Relaxed structures: Hf4Mn

One point defect at a time was put into Hf4Mn: Hf-on-Mn antisite; Hf vacancy; C interstitial. The perfect cell has 25 atoms. Its lattice was held, and the atoms relaxed.

A neutral Hf-on-Mn antisite in Hf4Mn (I4/m), 25-atom cell, relaxed in r2SCAN:
25
Lattice="-7.805 0 0 0 -7.805 0 3.9025 -3.9025 8.0775" pbc="T T T"
Mn -3.872 -3.927 1.606
Hf -5.64 -8.463 1.651
Hf 0.718 -5.667 1.729
Hf -0.655 -2.137 1.698
Hf -2.238 -7.174 1.896
Mn 0.033 -7.806 3.211
Hf -6.039 -3.236 3.169
Hf -3.288 -1.878 3.234
Hf -4.556 -5.94 3.267
Hf -1.788 -4.535 3.27
Hf -0.654 -9.843 4.805
Hf 2.114 -8.437 4.803
Hf 0.615 -5.78 4.838
Hf -2.137 -7.138 4.903
Mn -3.869 -3.903 4.861
Hf 1.665 -3.271 6.176
Hf -3.185 -9.57 6.343
Hf -4.557 -6.039 6.375
Hf -1.737 -4.561 6.422
Mn 0.031 -7.83 6.466
Hf 3.55 -11.52 8.075
Hf -0.637 -9.887 8.075
Hf 2.178 -8.59 8.075
Hf -2.023 -7.134 8.075
Hf 0.748 -5.743 8.075

A neutral Hf-on-Mn antisite in Hf4Mn (I4/m), 25-atom cell, relaxed in PBEsol:
25
Lattice="-7.7051 0 0 0 -7.7051 0 3.8525 -3.8525 7.9958" pbc="T T T"
Hf -5.55 -8.346 1.641
Mn -3.83 -3.88 1.588
Hf 0.709 -5.566 1.732
Hf -0.652 -2.123 1.659
Hf -2.232 -7.099 1.827
Mn 0.028 -7.712 3.187
Hf -4.494 -5.883 3.235
Hf -1.761 -4.488 3.223
Hf -5.968 -3.189 3.154
Hf -3.235 -1.841 3.195
Hf -0.642 -9.735 4.756
Hf 2.091 -8.341 4.767
Hf -2.115 -7.042 4.836
Hf 0.618 -5.693 4.796
Mn -3.825 -3.859 4.804
Hf 1.62 -3.246 6.164
Hf -3.144 -9.419 6.258
Hf -4.504 -5.975 6.332
Hf -1.698 -4.494 6.35
Mn 0.022 -7.732 6.403
Hf 3.596 -11.332 7.993
Hf -0.653 -9.779 7.993
Hf 2.15 -8.467 7.993
Hf -2.017 -7.051 7.993
Hf 0.714 -5.669 7.993

A neutral Hf vacancy in Hf4Mn (I4/m), 25-atom cell, relaxed in r2SCAN:
24
Lattice="-7.805 0 0 0 -7.805 0 3.9025 -3.9025 8.0775" pbc="T T T"
Hf -1.999 -4.633 0
Hf -5.818 -3.328 0
Hf -3.201 -1.865 0
Mn -0.087 -0.018 0
Hf -5.721 -8.485 1.572
Hf 0.587 -5.743 1.594
Hf -0.639 -2.152 1.611
Hf -2.085 -7.196 1.663
Mn -3.843 -3.781 1.736
Mn -0.013 -7.807 3.195
Hf -4.544 -5.925 3.19
Hf -1.821 -4.535 3.247
Hf -5.98 -3.221 3.21
Hf -3.233 -1.771 3.256
Hf 2.081 -8.438 4.83
Hf 0.669 -5.674 4.821
Hf -0.642 -9.827 4.888
Hf -2.078 -7.123 4.868
Mn -3.916 -3.904 4.883
Mn 0.059 -7.683 6.342
Hf 1.818 -3.293 6.415
Hf -3.315 -9.645 6.483
Hf -4.542 -6.054 6.467
Hf -1.818 -4.583 6.505

A neutral Hf vacancy in Hf4Mn (I4/m), 25-atom cell, relaxed in PBEsol:
24
Lattice="-7.7051 0 0 0 -7.7051 0 3.8525 -3.8525 7.9958" pbc="T T T"
Hf -1.977 -4.577 0
Hf -5.739 -3.327 0
Hf -3.161 -1.831 0
Mn -0.104 -0.027 0
Hf -5.621 -8.376 1.555
Hf -2.081 -7.108 1.638
Hf 0.575 -5.671 1.573
Hf -0.626 -2.139 1.584
Mn -3.784 -3.708 1.742
Hf -4.485 -5.848 3.144
Mn -0.02 -7.714 3.158
Hf -1.777 -4.478 3.217
Hf -5.93 -3.175 3.183
Hf -3.186 -1.73 3.231
Hf 2.075 -8.331 4.779
Hf -2.078 -7.027 4.813
Hf 0.667 -5.582 4.764
Mn -3.873 -3.861 4.837
Hf -0.632 -9.701 4.851
Mn 0.069 -7.56 6.253
Hf -3.277 -9.523 6.423
Hf -4.479 -5.991 6.411
Hf -1.768 -4.523 6.441
Hf 1.772 -3.255 6.358

A neutral C interstitial in Hf4Mn (I4/m), 25-atom cell, relaxed in r2SCAN:
26
Lattice="-7.805 0 0 0 -7.805 0 3.9025 -3.9025 8.0775" pbc="T T T"
Hf -4.584 -5.95 0.019
Hf -5.725 -8.445 1.616
Hf -2.102 -7.182 1.616
Hf 0.667 -5.711 1.616
C -3.142 -5.323 1.616
Mn -4.038 -3.633 1.616
Hf -0.698 -2.029 1.616
Mn -0.005 -7.76 3.244
Hf -4.584 -5.95 3.212
Hf -1.818 -4.491 3.252
Hf -6.06 -3.187 3.265
Hf -3.286 -1.767 3.281
Hf 0.609 -5.688 4.838
Hf -0.67 -9.805 4.857
Hf 2.069 -8.39 4.868
Hf -2.112 -7.11 4.885
Mn -3.941 -3.838 4.853
Hf -1.834 -4.488 6.44
Hf 1.791 -3.207 6.424
Hf -3.293 -9.591 6.471
Mn -0.038 -7.74 6.456
Hf -4.572 -5.903 6.452
Hf -2.158 -7.089 8.044
Hf 0.616 -5.669 8.028
Mn -3.908 -11.663 8.064
Hf 2.084 -8.394 8.057

A neutral C interstitial in Hf4Mn (I4/m), 25-atom cell, relaxed in PBEsol:
26
Lattice="-7.7051 0 0 0 -7.7051 0 3.8525 -3.8525 7.9958" pbc="T T T"
Hf -4.525 -5.892 0.01
Hf -5.638 -8.332 1.599
Hf -2.072 -7.103 1.599
Hf 0.65 -5.612 1.599
C -3.114 -5.243 1.599
Mn -3.996 -3.57 1.599
Hf -0.679 -2.034 1.599
Mn 0.005 -7.662 3.214
Hf -4.525 -5.892 3.188
Hf -1.784 -4.433 3.216
Hf -5.996 -3.145 3.234
Hf -3.243 -1.729 3.251
Hf -0.662 -9.698 4.808
Hf 2.053 -8.287 4.823
Hf -2.096 -7.023 4.831
Hf 0.599 -5.6 4.79
Mn -3.895 -3.783 4.809
Hf -3.254 -9.452 6.404
Mn -0.043 -7.635 6.385
Hf -4.514 -5.846 6.386
Hf -1.799 -4.434 6.371
Hf 1.757 -3.171 6.364
Hf 0.61 -5.582 7.943
Mn -3.847 -11.514 7.98
Hf 2.069 -8.286 7.978
Hf -2.143 -6.997 7.96

A neutral C interstitial in Hf4Mn (I4/m), 25-atom cell, relaxed in r2SCAN+rVV10:
26
Lattice="-7.7692 0 0 0 -7.7692 0 3.8846 -3.8846 8.0533" pbc="T T T"
Hf -4.565 -5.926 0.016
Hf -5.693 -8.406 1.611
Hf -2.092 -7.155 1.611
Hf 0.662 -5.678 1.611
C -3.127 -5.298 1.611
Mn -4.022 -3.614 1.611
Hf -0.693 -2.025 1.611
Mn -0.004 -7.725 3.235
Hf -4.565 -5.926 3.205
Hf -1.804 -4.47 3.243
Hf -6.039 -3.171 3.255
Hf -3.27 -1.756 3.272
Hf -0.667 -9.763 4.843
Hf 0.606 -5.659 4.823
Mn -3.923 -3.82 4.838
Hf 2.065 -8.352 4.854
Hf -2.108 -7.077 4.87
Mn -0.039 -7.705 6.437
Hf -4.552 -5.878 6.432
Hf -1.82 -4.468 6.421
Hf 1.776 -3.192 6.405
Hf -3.279 -9.544 6.451
Mn -3.888 -11.609 8.04
Hf 2.08 -8.355 8.031
Hf -2.154 -7.056 8.019
Hf 0.615 -5.641 8.002
